Relaxed point defects in Zn2AlLiSe4 (I-4)

Each is one defect in a periodic cell, named by the atoms that it adds and removes. Nearby atoms may have rearranged, and its site needn't be the most stable one. Unless it was free, the lattice is the bulk crystal's, which may come from another functional.

One Al vacancy (Al7Li8Se32Zn16, net moment 1 μB), relaxed in r2SCAN:
63
Lattice="-11.2965 0 0 0 -11.2965 0 16.9447 16.9447 11.4056" pbc="T T T"
Al -2.844 -2.818 0.04
Se -1.51 -7.073 1.35
Se -7.096 -1.437 1.347
Se -7.071 -7.138 1.417
Se -4.253 -4.207 1.401
Se 1.407 -4.233 1.371
Se -1.424 -1.476 1.448
Se -4.171 1.416 1.445
Se 1.459 1.399 1.352
Zn 0.28 3.134 2.448
Zn -5.705 -2.822 2.809
Li -2.887 -5.672 2.912
Li 2.79 -5.687 2.88
Zn 0.123 -2.792 2.919
Li 2.766 -0.121 2.919
Zn -5.626 2.79 2.88
Li -2.661 0.036 3.051
Se 4.342 -4.335 4.269
Se -1.414 -4.228 4.281
Se -4.368 -1.346 4.256
Se 4.232 1.38 4.275
Se 1.26 4.172 4.339
Se 1.356 -1.418 4.363
Se -4.188 4.087 4.39
Se -1.194 0.785 5.388
Zn 2.772 -2.874 5.537
Zn -2.923 -2.792 5.606
Al 5.528 -0.034 5.72
Zn 2.832 2.767 5.727
Al -0.117 5.648 5.699
Al 5.712 5.591 5.678
Zn 8.427 2.595 5.961
Se 9.689 -1.053 6.868
Se 1.352 6.982 7.039
Se 4.223 4.315 7.063
Se 9.843 4.269 7.135
Se 7.049 7.028 7.08
Se 4.176 9.846 7.078
Se 6.773 1.355 7.243
Se 1.413 1.492 7.193
Li 11.317 8.643 8.329
Zn 2.763 5.649 8.514
Li 5.608 8.449 8.522
Zn 2.786 11.273 8.486
Li 5.514 2.928 8.634
Li 11.238 2.852 8.602
Zn 8.468 5.685 8.567
Zn 8.294 11.318 8.594
Se 9.908 7.14 9.927
Se 7.094 4.248 10.011
Se 12.751 4.219 10.017
Se 4.156 7.056 9.983
Se 7.061 9.803 10.029
Se 12.712 9.87 9.992
Se 4.124 12.722 10.006
Se 9.778 12.693 9.991
Zn 11.314 5.666 11.395
Al 8.523 8.448 11.375
Al 14.066 8.434 11.363
Zn 5.621 11.33 11.356
Zn 11.257 11.296 11.401
Al 8.444 14.108 11.401
Zn 16.871 16.908 11.395
